Relaxed point defects in Ca4TlN (Cmcm)

Each is one defect in a periodic cell, named by the atoms that it adds and removes. Nearby atoms may have rearranged, and its site needn't be the most stable one. Unless it was free, the lattice is the bulk crystal's, which may come from another functional.

One N vacancy (Ca32N7Tl8), relaxed in r2SCAN+rVV10:
47
Lattice="-2.4902 9.0029 7.0157 -2.4902 9.0029 -7.0157 -2.4902 -27.0086 0" pbc="T T T"
Ca -4.976 -10.827 -5.262
Tl -2.474 1.946 -5.262
N -2.546 7.348 -5.262
Ca -4.884 -17.934 -3.515
Ca -2.668 -9.063 -3.517
Ca -2.324 -5.84 -3.453
Ca -4.859 -3.517 -3.482
Ca -2.759 5.806 -3.54
Ca -5.117 -14.678 -3.427
N -2.539 -7.398 -1.754
Ca -5.018 -7.185 -1.761
Tl -2.588 -1.951 -1.819
Ca -2.479 1.341 -1.777
N -5.03 1.605 -1.754
N -4.973 -16.286 -1.744
Ca -2.528 -16.188 -1.746
Tl -4.979 -11.357 -1.707
Tl -5.078 7.052 -1.689
Ca -2.692 -9.083 -0.157
Ca -2.627 -23.68 -0.081
Ca -5.176 -14.66 -0.085
Ca -4.814 3.163 -0.055
Ca -4.78 -17.92 0.017
Ca -2.369 -12.52 -0.025
Ca -7.374 -8.931 0.007
Ca -2.405 -5.866 -0.027
Ca -5.158 -0.06 0.01
Ca -2.61 5.824 0.033
Ca -5.249 14.808 0.033
Ca -4.856 -3.338 0.091
Tl -2.51 -15.63 1.754
Ca -5.196 -10.828 1.754
Tl -5.043 -6.778 1.754
N -5.032 -1.721 1.754
Ca -2.553 -1.336 1.754
Tl -2.45 1.948 1.754
N -2.457 7.37 1.754
Ca -4.828 7.707 1.754
Ca -4.856 -3.338 3.417
Ca -4.78 -17.92 3.491
Ca -2.405 -5.866 3.535
Ca -2.61 5.824 3.475
Ca -5.176 -14.66 3.593
Ca -2.692 -9.083 3.665
Tl -4.979 -11.357 5.215
N -4.973 -16.286 5.252
Ca -2.479 1.341 5.285
